Relaxed surfaces of LiBiTiO4 (P21/c)

Miller indices refer to the conventional cell with roughly a = 12.5 Å, b = 5.2 Å, c = 5.3 Å, beta = 88.5°. A slab's termination, or an adsorbate's site, needn't be the most stable one. Unless it was free, the lattice is the bulk crystal's, which may come from another functional.

A (100) slab (4 Bi, 4 Li, 16 O and 4 Ti atoms), relaxed in r2SCAN+rVV10:
28
Lattice="5.3301 0 0 0 5.3386 0 0 0 24.8499" pbc="T T F"
O 4.252 3.136 7.768
O 1.587 4.872 7.768
Bi 1.073 2.768 7.955
Bi 3.738 5.24 7.955
O 5.208 1.1 9.445
O 2.543 1.569 9.445
O 0.488 3.632 9.872
O 3.153 4.376 9.872
Ti 1.368 0.024 9.999
Ti 4.033 2.645 9.999
O 1.344 0.132 11.754
O 4.009 2.537 11.754
Li 0.065 3.988 12.275
Li 2.73 4.02 12.275
Li 2.67 1.319 12.575
Li 0.005 1.35 12.575
O 1.391 2.802 13.096
O 4.056 5.206 13.096
Ti 1.367 2.694 14.85
Ti 4.032 5.314 14.85
O 2.247 0.963 14.978
O 4.912 1.707 14.978
O 2.857 3.77 15.405
O 0.192 4.238 15.405
Bi 1.662 0.099 16.895
Bi 4.327 2.571 16.895
O 3.813 0.467 17.082
O 1.148 2.203 17.082

A (100) slab (8 Bi, 8 Li, 32 O and 8 Ti atoms), relaxed in r2SCAN+rVV10 with the first 36 atoms held:
56
Lattice="5.3301 0 0 0 5.3386 0 0 0 36.8843" pbc="T T F"
O 1.363 0.057 11.761
O 4.028 2.612 11.761
Li 0.039 4.002 12.356
Li 2.704 4.006 12.356
Li 0.031 1.337 12.494
Li 2.696 1.333 12.494
O 1.372 2.726 13.089
O 4.037 5.281 13.089
Ti 1.372 2.715 14.852
Ti 4.037 5.292 14.852
O 2.579 1.269 15.253
O 5.244 1.4 15.253
O 0.024 4.023 15.361
O 2.69 3.985 15.361
Bi 1.585 0.14 16.996
Bi 4.25 2.529 16.996
O 3.759 0.362 17.5
O 1.094 2.307 17.5
O 4.376 3.032 19.384
O 1.711 4.976 19.384
Bi 1.22 2.81 19.888
Bi 3.885 5.198 19.888
O 0.115 1.316 21.524
O 2.78 1.354 21.524
O 0.226 3.939 21.632
O 2.891 4.069 21.632
Ti 1.433 0.046 22.033
Ti 4.098 2.623 22.033
O 1.433 0.057 23.795
O 4.098 2.612 23.795
Li 0.108 4.002 24.39
Li 2.774 4.006 24.39
Li 0.101 1.337 24.528
Li 2.766 1.333 24.528
O 1.442 2.726 25.123
O 4.107 5.281 25.123
O 4.267 3.133 7.754
O 1.602 4.875 7.754
Bi 1.088 2.767 7.946
Bi 3.753 5.241 7.946
O 5.224 1.098 9.467
O 2.559 1.571 9.467
O 0.503 3.627 9.844
O 3.168 4.381 9.844
Ti 1.383 0.01 9.999
Ti 4.048 2.659 9.999
Ti 1.422 2.679 26.886
Ti 4.087 5.328 26.886
O 2.302 0.958 27.04
O 4.967 1.711 27.04
O 2.911 3.767 27.417
O 0.246 4.241 27.417
Bi 1.717 0.097 28.938
Bi 4.382 2.572 28.938
O 3.868 0.464 29.13
O 1.203 2.205 29.13
